Relaxed structures: amorphous Y0.6B0.4O1.5 on GaN

The learned potential PET-MAD made the insulator by melting and quenching. DFT then relaxed each cell, the stacks only partly.

A periodic stack with two interfaces, and hydrogen caps where the channel is cut (B18Ga120H18N120O78Y28), relaxed in r2SCAN:
382
Lattice="9.5674 5.5237 0 -9.5674 5.5237 0 0 0 45.7959" pbc="T T T"
Ga -4.763 2.801 -0.003
Ga 6.424 5.581 0.008
Ga -4.81 8.265 0.024
Ga 1.595 2.751 0.186
Ga -6.374 5.551 0.384
N 3.169 7.384 0.533
N -3.163 1.881 0.623
N -1.606 4.627 0.586
N 1.548 4.625 0.649
N 4.805 4.609 0.584
N -3.209 7.359 0.616
N -0.063 7.412 0.592
N -0.007 1.824 0.661
N -7.97 4.617 0.67
N -4.784 4.628 0.705
N 7.997 4.638 0.663
N 3.2 1.857 0.783
Ga -1.588 4.603 2.544
Ga 3.185 7.365 2.541
Ga -3.175 1.846 2.571
Ga -0.015 1.835 2.594
Ga -4.763 4.598 2.647
Ga 1.583 4.62 2.585
Ga 4.787 4.608 2.56
Ga 7.976 4.605 2.591
Ga -3.188 7.361 2.576
Ga -0.017 7.364 2.556
Ga 1.574 10.118 2.633
Ga 3.194 1.859 2.697
N 0 0 3.237
N -4.784 2.762 3.237
N -1.595 2.762 3.237
N 1.595 2.762 3.237
N 4.784 2.762 3.237
N -6.378 5.524 3.237
N -3.189 5.524 3.237
N 0 5.524 3.237
N 3.189 5.524 3.237
N 6.378 5.524 3.237
N -1.595 8.286 3.237
N 1.595 8.286 3.237
Ga 0 0 5.194
Ga -4.784 2.762 5.194
Ga -1.595 2.762 5.194
Ga 1.595 2.762 5.194
Ga 4.784 2.762 5.194
Ga -6.378 5.524 5.194
Ga -3.189 5.524 5.194
Ga 0 5.524 5.194
Ga 3.189 5.524 5.194
Ga 6.378 5.524 5.194
Ga -1.595 8.286 5.194
Ga 1.595 8.286 5.194
N -3.189 1.841 5.835
N 0 1.841 5.835
N 3.189 1.841 5.835
N -7.973 4.603 5.835
N -4.784 4.603 5.835
N -1.595 4.603 5.835
N 1.595 4.603 5.835
N 4.784 4.603 5.835
N 7.973 4.603 5.835
N -3.189 7.365 5.835
N 0 7.365 5.835
N 3.189 7.365 5.835
Ga -3.189 1.841 7.792
Ga 0 1.841 7.792
Ga 3.189 1.841 7.792
Ga -7.973 4.603 7.792
Ga -4.784 4.603 7.792
Ga -1.595 4.603 7.792
Ga 1.595 4.603 7.792
Ga 4.784 4.603 7.792
Ga 7.973 4.603 7.792
Ga -3.189 7.365 7.792
Ga 0 7.365 7.792
Ga 3.189 7.365 7.792
N 0 0 8.432
N -4.784 2.762 8.432
N -1.595 2.762 8.432
N 1.595 2.762 8.432
N 4.784 2.762 8.432
N -6.378 5.524 8.432
N -3.189 5.524 8.432
N 0 5.524 8.432
N 3.189 5.524 8.432
N 6.378 5.524 8.432
N -1.595 8.286 8.432
N 1.595 8.286 8.432
Ga 0 0 10.389
Ga -4.784 2.762 10.389
Ga -1.595 2.762 10.389
Ga 1.595 2.762 10.389
Ga 4.784 2.762 10.389
Ga -6.378 5.524 10.389
Ga -3.189 5.524 10.389
Ga 0 5.524 10.389
Ga 3.189 5.524 10.389
Ga 6.378 5.524 10.389
Ga -1.595 8.286 10.389
Ga 1.595 8.286 10.389
N -3.189 1.841 11.029
N 0 1.841 11.029
N 3.189 1.841 11.029
N -7.973 4.603 11.029
N -4.784 4.603 11.029
N -1.595 4.603 11.029
N 1.595 4.603 11.029
N 4.784 4.603 11.029
N 7.973 4.603 11.029
N -3.189 7.365 11.029
N 0 7.365 11.029
N 3.189 7.365 11.029
H -3.189 1.841 12.049
H 0 1.841 12.049
H 3.189 1.841 12.049
H -7.973 4.603 12.049
H -1.595 4.603 12.049
H 4.784 4.603 12.049
H -3.189 7.365 12.049
H 0 7.365 12.049
H 3.189 7.365 12.049
H -3.189 1.841 16.009
H 0 1.841 16.009
H 3.189 1.841 16.009
H -7.973 4.603 16.009
H -1.595 4.603 16.009
H 4.784 4.603 16.009
H -3.189 7.365 16.009
H 0 7.365 16.009
H 3.189 7.365 16.009
N -3.189 1.841 17.029
N 0 1.841 17.029
N 3.189 1.841 17.029
N -7.973 4.603 17.029
N -4.784 4.603 17.029
N -1.595 4.603 17.029
N 1.595 4.603 17.029
N 4.784 4.603 17.029
N 7.973 4.603 17.029
N -3.189 7.365 17.029
N 0 7.365 17.029
N 3.189 7.365 17.029
Ga 0 0 17.669
Ga -4.784 2.762 17.669
Ga -1.595 2.762 17.669
Ga 1.595 2.762 17.669
Ga 4.784 2.762 17.669
Ga -6.378 5.524 17.669
Ga -3.189 5.524 17.669
Ga 0 5.524 17.669
Ga 3.189 5.524 17.669
Ga 6.378 5.524 17.669
Ga -1.595 8.286 17.669
Ga 1.595 8.286 17.669
N 0 0 19.626
N -4.784 2.762 19.626
N -1.595 2.762 19.626
N 1.595 2.762 19.626
N 4.784 2.762 19.626
N -6.378 5.524 19.626
N -3.189 5.524 19.626
N 0 5.524 19.626
N 3.189 5.524 19.626
N 6.378 5.524 19.626
N -1.595 8.286 19.626
N 1.595 8.286 19.626
Ga -3.189 1.841 20.266
Ga 0 1.841 20.266
Ga 3.189 1.841 20.266
Ga -7.973 4.603 20.266
Ga -4.784 4.603 20.266
Ga -1.595 4.603 20.266
Ga 1.595 4.603 20.266
Ga 4.784 4.603 20.266
Ga 7.973 4.603 20.266
Ga -3.189 7.365 20.266
Ga 0 7.365 20.266
Ga 3.189 7.365 20.266
N -3.189 1.841 22.223
N 0 1.841 22.223
N 3.189 1.841 22.223
N -7.973 4.603 22.223
N -4.784 4.603 22.223
N -1.595 4.603 22.223
N 1.595 4.603 22.223
N 4.784 4.603 22.223
N 7.973 4.603 22.223
N -3.189 7.365 22.223
N 0 7.365 22.223
N 3.189 7.365 22.223
Ga 0 0 22.863
Ga -4.784 2.762 22.863
Ga -1.595 2.762 22.863
Ga 1.595 2.762 22.863
Ga 4.784 2.762 22.863
Ga -6.378 5.524 22.863
Ga -3.189 5.524 22.863
Ga 0 5.524 22.863
Ga 3.189 5.524 22.863
Ga 6.378 5.524 22.863
Ga -1.595 8.286 22.863
Ga 1.595 8.286 22.863
N 0 0 24.82
N -4.784 2.762 24.82
N -1.595 2.762 24.82
N 1.595 2.762 24.82
N 4.784 2.762 24.82
N -6.378 5.524 24.82
N -3.189 5.524 24.82
N 0 5.524 24.82
N 3.189 5.524 24.82
N 6.378 5.524 24.82
N -1.595 8.286 24.82
N 1.595 8.286 24.82
Ga -1.589 4.608 25.434
Ga 7.976 4.615 25.416
Ga -3.194 7.358 25.435
Ga 0.009 1.833 25.498
Ga 3.192 1.842 25.484
Ga -7.976 4.606 25.494
Ga -4.801 4.604 25.469
Ga 1.6 4.604 25.491
Ga 4.786 4.597 25.486
Ga 0.017 7.362 25.461
Ga 3.185 7.367 25.495
Ga 6.372 7.355 25.458
N -1.583 10.132 27.312
N 3.212 1.86 27.417
N -7.991 4.62 27.438
N -4.829 4.596 27.42
N -1.586 4.589 27.364
N 1.614 4.615 27.445
N 4.811 4.57 27.449
N -3.163 7.31 27.373
N 6.366 7.321 27.412
N 0.044 7.356 27.406
N 0.011 1.821 27.512
N 3.191 7.37 27.474
Ga -1.569 8.286 27.877
Ga -1.614 2.745 27.963
Ga -3.203 5.481 27.964
Ga 1.644 2.765 28.113
Ga -0.014 5.521 28.055
Ga 3.235 5.507 28.102
Ga 6.428 5.461 28.055
Ga -4.728 8.233 28.08
Ga 1.592 8.334 28.13
Ga 4.781 8.284 28.051
Ga -0.04 10.989 28.121
Ga -6.407 5.563 28.151
O -1.673 8.526 29.666
O -1.928 3.063 29.829
O -3.236 5.081 29.836
O -4.287 2.861 29.917
O 1.667 2.941 29.946
O 6.711 5.219 29.905
O -0.075 5.527 29.908
O -6.693 5.776 29.912
O -4.515 7.986 29.886
B -3.171 3.696 29.957
O 3.411 5.628 29.959
O 1.614 8.431 29.983
O -0.393 10.631 29.953
B -1.644 9.858 30.256
Y -0.084 3.59 31.039
Y 1.614 6.499 30.953
Y -2.796 7.162 31.136
Y -7.964 4.807 31.242
Y 3.48 2.885 31.258
Y 5.196 6.234 31.306
O -1.744 9.465 31.69
O 3.126 7.153 32.439
O -6.184 3.99 32.531
O 4.232 4.645 32.534
O 1.064 4.951 32.511
O -7.117 6.849 32.493
B 8.225 4.941 32.6
O -2.809 5.577 32.615
O -4.376 7.682 32.632
O -1.245 3.217 32.736
B 3.909 8.273 32.676
O 5.25 8.01 32.902
O 7.095 5.702 32.951
O -0.059 10.579 32.99
Y -4.921 5.639 33.376
O -0.56 7.375 33.372
B 2.004 1.235 33.799
Y -1.02 5.206 33.762
Y 5.818 3.868 33.916
Y -2.386 2.138 34.071
Y 2.721 5.475 34.081
O 0.914 1.85 34.317
B -0.664 8.111 34.475
O -6.919 5.835 34.607
O -1.67 8.994 34.789
O 5.013 5.481 35.189
O 0.708 5.689 35.347
O -1.487 3.727 35.395
O -4.019 5.422 35.356
O 3.434 7.242 35.423
O -1.302 0.77 35.496
Y -8.888 5.237 35.511
O 2.713 3.784 35.564
O 0.294 8.057 35.578
O -4.019 7.831 35.736
B -3.427 6.556 35.756
Y 0.628 3.236 36.011
B 4.372 6.394 35.997
B 0.838 6.829 36.106
O -2.151 6.492 36.294
B 8.084 6.155 36.828
Y -2.154 8.602 37.077
O 1.122 1.398 37.162
Y 3.761 2.835 37.167
Y -2.339 4.449 37.313
O 4.536 6.495 37.339
O 1.414 6.858 37.331
O -7.711 4.625 37.39
O 8.524 4.97 37.418
Y 3.297 8.473 37.506
O -1.971 1.671 37.562
O -4.246 3.705 37.943
B -7.621 5.958 37.992
O -0.22 4.049 38.062
O 5.617 3.843 38.173
O -6.253 6.449 38.166
O 2.543 3.571 38.892
Y 1.298 5.314 39.024
Y 5.959 6.702 38.983
O -1.315 7.934 39.002
Y -0.394 2.051 39.224
O -2.494 5.833 39.259
O -8.278 5.958 39.386
B 5.207 3.887 39.513
B -1.827 6.908 39.806
O 3.891 8.128 39.753
Y -0.128 9.773 39.839
O -2.512 2.732 40.004
O 4.868 5.114 40.05
O 1.523 7.837 40.021
Y -4.058 4.338 40.171
O 7.974 5.816 40.221
O -4.477 8.245 40.199
Y -6.52 7.209 40.271
B 2.81 7.782 40.547
O 1.359 5.214 41.243
O -1.603 7.016 41.181
O -0.031 2.476 41.315
O -5.09 5.933 41.293
O 2.99 7.29 41.805
Y 3.701 5.157 41.977
O 0.257 9.447 41.995
Y -1.952 1.835 42.067
O 2.953 2.954 42.197
O -3.23 3.799 42.17
Y 0.637 7.133 42.205
Y -3.655 7.319 42.226
O 5.764 4.069 42.438
Y 0.659 3.786 42.84
B 0.512 9.703 43.313
B -3.707 4.12 43.395
B 3.107 2.575 43.508
B 6.612 4.284 43.455
O -1.13 2.816 43.91
O -3.465 5.41 43.916
O 0.049 5.717 43.852
O 0.182 10.857 43.939
O 3.03 5.145 43.957
O 6.735 5.574 43.958
O -5.227 7.797 44.036
O 1.113 8.6 43.971
O -2.307 8.67 43.987
O -4.393 3.137 44.057
O 1.914 2.451 44.188
Ga -1.55 2.786 45.677
Ga 3.156 5.495 45.704
Ga -0.03 5.577 45.675
Ga 0.011 0.019 45.755
Ga -3.21 5.526 45.757
Ga 1.54 8.321 45.761
Ga -1.67 8.364 45.751

A periodic stack with two interfaces, and hydrogen caps where the channel is cut (B18Ga120H18N120O78Y28), relaxed in r2SCAN:
382
Lattice="9.5674 5.5237 0 -9.5674 5.5237 0 0 0 45.8287" pbc="T T T"
Ga -1.587 2.813 -0.003
Ga 4.845 2.802 0.007
Ga -0.06 5.474 -0.003
Ga 3.146 5.502 0.048
Ga -6.419 5.548 0.12
Ga -1.513 8.318 0.126
Ga 1.585 8.289 0.233
N -3.201 1.874 0.552
N 0.022 1.885 0.589
N 3.216 1.891 0.629
N -4.814 4.608 0.614
N -1.67 4.627 0.647
N 7.976 4.658 0.593
N -3.133 7.368 0.629
N -7.995 4.615 0.741
N 1.55 4.619 0.67
N 4.764 4.64 0.654
N 0.006 7.302 0.714
N 3.188 7.341 0.663
Ga -3.192 1.846 2.54
Ga 0.005 1.851 2.568
Ga 3.193 1.858 2.589
Ga -4.779 4.599 2.576
Ga -1.61 4.61 2.587
Ga 1.586 4.606 2.604
Ga 4.785 4.61 2.591
Ga 7.97 4.622 2.575
Ga -0.004 7.345 2.642
Ga -3.184 7.356 2.585
Ga 3.202 7.357 2.612
Ga -7.979 4.612 2.653
N 0 0 3.237
N -4.784 2.762 3.237
N -1.595 2.762 3.237
N 1.595 2.762 3.237
N 4.784 2.762 3.237
N -6.378 5.524 3.237
N -3.189 5.524 3.237
N 0 5.524 3.237
N 3.189 5.524 3.237
N 6.378 5.524 3.237
N -1.595 8.286 3.237
N 1.595 8.286 3.237
Ga 0 0 5.194
Ga -4.784 2.762 5.194
Ga -1.595 2.762 5.194
Ga 1.595 2.762 5.194
Ga 4.784 2.762 5.194
Ga -6.378 5.524 5.194
Ga -3.189 5.524 5.194
Ga 0 5.524 5.194
Ga 3.189 5.524 5.194
Ga 6.378 5.524 5.194
Ga -1.595 8.286 5.194
Ga 1.595 8.286 5.194
N -3.189 1.841 5.835
N 0 1.841 5.835
N 3.189 1.841 5.835
N -7.973 4.603 5.835
N -4.784 4.603 5.835
N -1.595 4.603 5.835
N 1.595 4.603 5.835
N 4.784 4.603 5.835
N 7.973 4.603 5.835
N -3.189 7.365 5.835
N 0 7.365 5.835
N 3.189 7.365 5.835
Ga -3.189 1.841 7.791
Ga 0 1.841 7.791
Ga 3.189 1.841 7.791
Ga -7.973 4.603 7.791
Ga -4.784 4.603 7.791
Ga -1.595 4.603 7.791
Ga 1.595 4.603 7.791
Ga 4.784 4.603 7.791
Ga 7.973 4.603 7.791
Ga -3.189 7.365 7.791
Ga 0 7.365 7.791
Ga 3.189 7.365 7.791
N 0 0 8.432
N -4.784 2.762 8.432
N -1.595 2.762 8.432
N 1.595 2.762 8.432
N 4.784 2.762 8.432
N -6.378 5.524 8.432
N -3.189 5.524 8.432
N 0 5.524 8.432
N 3.189 5.524 8.432
N 6.378 5.524 8.432
N -1.595 8.286 8.432
N 1.595 8.286 8.432
Ga 0 0 10.389
Ga -4.784 2.762 10.389
Ga -1.595 2.762 10.389
Ga 1.595 2.762 10.389
Ga 4.784 2.762 10.389
Ga -6.378 5.524 10.389
Ga -3.189 5.524 10.389
Ga 0 5.524 10.389
Ga 3.189 5.524 10.389
Ga 6.378 5.524 10.389
Ga -1.595 8.286 10.389
Ga 1.595 8.286 10.389
N -3.189 1.841 11.029
N 0 1.841 11.029
N 3.189 1.841 11.029
N -7.973 4.603 11.029
N -4.784 4.603 11.029
N -1.595 4.603 11.029
N 1.595 4.603 11.029
N 4.784 4.603 11.029
N 7.973 4.603 11.029
N -3.189 7.365 11.029
N 0 7.365 11.029
N 3.189 7.365 11.029
H -3.189 1.841 12.049
H 0 1.841 12.049
H 3.189 1.841 12.049
H -7.973 4.603 12.049
H -1.595 4.603 12.049
H 4.784 4.603 12.049
H -3.189 7.365 12.049
H 0 7.365 12.049
H 3.189 7.365 12.049
H -3.189 1.841 16.009
H 0 1.841 16.009
H 3.189 1.841 16.009
H -7.973 4.603 16.009
H -1.595 4.603 16.009
H 4.784 4.603 16.009
H -3.189 7.365 16.009
H 0 7.365 16.009
H 3.189 7.365 16.009
N -3.189 1.841 17.029
N 0 1.841 17.029
N 3.189 1.841 17.029
N -7.973 4.603 17.029
N -4.784 4.603 17.029
N -1.595 4.603 17.029
N 1.595 4.603 17.029
N 4.784 4.603 17.029
N 7.973 4.603 17.029
N -3.189 7.365 17.029
N 0 7.365 17.029
N 3.189 7.365 17.029
Ga 0 0 17.669
Ga -4.784 2.762 17.669
Ga -1.595 2.762 17.669
Ga 1.595 2.762 17.669
Ga 4.784 2.762 17.669
Ga -6.378 5.524 17.669
Ga -3.189 5.524 17.669
Ga 0 5.524 17.669
Ga 3.189 5.524 17.669
Ga 6.378 5.524 17.669
Ga -1.595 8.286 17.669
Ga 1.595 8.286 17.669
N 0 0 19.626
N -4.784 2.762 19.626
N -1.595 2.762 19.626
N 1.595 2.762 19.626
N 4.784 2.762 19.626
N -6.378 5.524 19.626
N -3.189 5.524 19.626
N 0 5.524 19.626
N 3.189 5.524 19.626
N 6.378 5.524 19.626
N -1.595 8.286 19.626
N 1.595 8.286 19.626
Ga -3.189 1.841 20.266
Ga 0 1.841 20.266
Ga 3.189 1.841 20.266
Ga -7.973 4.603 20.266
Ga -4.784 4.603 20.266
Ga -1.595 4.603 20.266
Ga 1.595 4.603 20.266
Ga 4.784 4.603 20.266
Ga 7.973 4.603 20.266
Ga -3.189 7.365 20.266
Ga 0 7.365 20.266
Ga 3.189 7.365 20.266
N -3.189 1.841 22.223
N 0 1.841 22.223
N 3.189 1.841 22.223
N -7.973 4.603 22.223
N -4.784 4.603 22.223
N -1.595 4.603 22.223
N 1.595 4.603 22.223
N 4.784 4.603 22.223
N 7.973 4.603 22.223
N -3.189 7.365 22.223
N 0 7.365 22.223
N 3.189 7.365 22.223
Ga 0 0 22.863
Ga -4.784 2.762 22.863
Ga -1.595 2.762 22.863
Ga 1.595 2.762 22.863
Ga 4.784 2.762 22.863
Ga -6.378 5.524 22.863
Ga -3.189 5.524 22.863
Ga 0 5.524 22.863
Ga 3.189 5.524 22.863
Ga 6.378 5.524 22.863
Ga -1.595 8.286 22.863
Ga 1.595 8.286 22.863
N 0 0 24.82
N -4.784 2.762 24.82
N -1.595 2.762 24.82
N 1.595 2.762 24.82
N 4.784 2.762 24.82
N -6.378 5.524 24.82
N -3.189 5.524 24.82
N 0 5.524 24.82
N 3.189 5.524 24.82
N 6.378 5.524 24.82
N -1.595 8.286 24.82
N 1.595 8.286 24.82
Ga -4.786 4.605 25.429
Ga 3.18 7.352 25.437
Ga -3.18 1.839 25.482
Ga -0.008 1.843 25.469
Ga -7.97 4.607 25.468
Ga -1.58 4.591 25.477
Ga 1.59 4.606 25.483
Ga 4.787 4.603 25.48
Ga -6.37 7.363 25.457
Ga -3.186 7.37 25.472
Ga -0.002 7.375 25.488
Ga -1.598 10.121 25.488
N -4.768 4.57 27.345
N -0.017 1.832 27.403
N -7.949 4.603 27.409
N -1.542 4.57 27.426
N 1.574 4.599 27.442
N 4.798 4.594 27.429
N -3.17 7.348 27.416
N 3.165 7.305 27.372
N -6.347 7.352 27.386
N 6.38 7.361 27.45
N -1.605 10.11 27.446
N 0.014 7.411 27.459
Ga 4.738 8.257 27.915
Ga 1.608 2.716 27.985
Ga -3.168 5.48 27.956
Ga 1.65 8.301 28.026
Ga 0.007 11.037 28.039
Ga -6.319 5.51 28.055
Ga 3.192 5.482 28.075
Ga 6.381 5.517 28.093
Ga -0.013 5.57 28.086
Ga -4.774 8.263 28.068
Ga -1.615 8.284 28.141
Ga -1.575 2.739 28.16
O 1.652 2.627 29.813
O -3.095 5.311 29.757
O 4.403 8.245 29.763
O 0.009 0.049 29.857
O 3.185 5.275 29.92
O -6.211 5.414 29.853
O 0.109 5.836 29.944
O -4.628 8.298 29.902
O 1.958 8.353 29.947
O -1.737 2.595 30.02
O 6.376 5.509 29.971
O -1.619 8.15 30.008
B 3.241 8.551 30.483
Y 1.416 4.447 30.886
Y -3.5 3.591 30.979
Y -7.739 6.286 30.96
Y 4.841 4.537 31.113
Y -3.301 6.956 31.087
Y 7.979 6.208 31.205
Y 0.101 7.7 31.165
O 3.436 8.83 31.803
O 1.026 2.747 32.434
O -3.718 5.203 32.436
O 0.229 10.77 32.361
O -2.953 2.11 32.618
O 1.14 6.118 32.623
O -4.368 8.342 32.606
O 3.068 4.745 32.708
O -1.385 7.298 32.84
O -6.676 6.331 32.95
O 7.064 4.944 33.134
Y -5.498 4.608 33.419
B 2.175 5.562 33.375
B 0.202 2.596 33.483
B -9.07 5.559 33.622
Y 3.291 2.707 33.776
B -3.371 2.065 33.913
O 0.103 1.31 34.134
Y -2.818 8.385 34.084
O -0.412 3.593 34.16
B 7.24 5.418 34.411
Y -0.301 5.912 34.43
O -4.337 2.86 34.475
O 1.019 10.129 34.481
O 2.059 5.645 34.728
O 6.774 6.652 34.807
O 4.873 4.062 35.135
O -4.584 6.626 35.251
O 7.745 4.524 35.364
O -2.214 6.682 35.522
O -6.456 4.504 35.569
B -7.77 4.852 35.604
O 2.256 2.485 35.711
B -3.427 5.998 35.677
B 4.635 5.115 35.779
Y 0.125 2.55 36.195
O 0.272 7.415 36.273
O -3.321 4.843 36.375
O 0.041 4.733 36.5
O 4.313 6.099 36.504
Y -4.803 3.156 36.675
O -8.342 5.459 36.7
Y -6.203 6.666 36.905
Y 1.854 5.986 37.014
Y -0.458 9.267 36.978
O -1.39 1.781 37.521
Y -1.442 5.853 37.63
O -5.573 4.808 38.005
O 3.137 7.662 38.094
O 4.229 2.68 38.249
B -2.057 2.637 38.294
O -1.696 8.059 38.406
O -3.452 2.571 38.46
O 2.657 4.525 38.566
B 3.855 3.903 38.761
O -1.394 3.752 38.885
O 1.273 9.021 38.864
B -5.043 5.317 39.146
O 0.323 5.999 39.088
B 2.397 8.246 39.106
O -3.719 5.766 39.153
O 1.287 2.041 39.309
O 4.804 4.508 39.587
Y 4.826 6.764 39.721
Y -3.589 7.98 39.762
Y -8.219 5.601 40.019
Y 0.965 3.98 40.077
O -5.9 5.517 40.179
Y -0.243 7.857 40.2
O -0.728 10.265 40.312
O 2.751 7.89 40.386
Y -2.394 4.629 40.631
B 7.612 5.062 40.868
O 7.054 6.323 40.867
O -1.985 6.739 40.978
O -2.692 9.49 41.39
O -4.027 3.722 41.545
O -4.567 7.509 41.685
O 4.546 6.419 41.795
O -0.687 3.987 41.917
O 2.322 4.367 41.943
O -7.693 5.301 42.11
O 0.449 7.733 42.259
Y -5.307 5.457 42.353
Y 4.82 4.338 42.452
Y 2.8 7.331 42.633
Y -3.264 1.963 42.776
Y -2.693 7.454 42.946
B -0.778 4.087 43.301
B 2.204 4.255 43.313
B -7.934 5.507 43.445
B 0.261 8.119 43.542
O -1.527 3.071 43.943
O -3.486 5.667 43.875
O 6.165 5.654 43.907
O 4.43 8.232 43.915
O 1.784 3.148 43.96
O -0.258 5.169 43.975
O 2.894 5.341 43.971
O -9.155 5.584 44.005
O -6.707 5.611 44.13
O -0.983 8.293 44.11
O -4.275 8.546 44.098
O 1.447 8.259 44.227
Ga -3.249 5.531 45.724
Ga 6.337 5.528 45.713
Ga 4.716 8.298 45.741
Ga 0.038 0.03 45.809
Ga 1.63 2.814 45.785
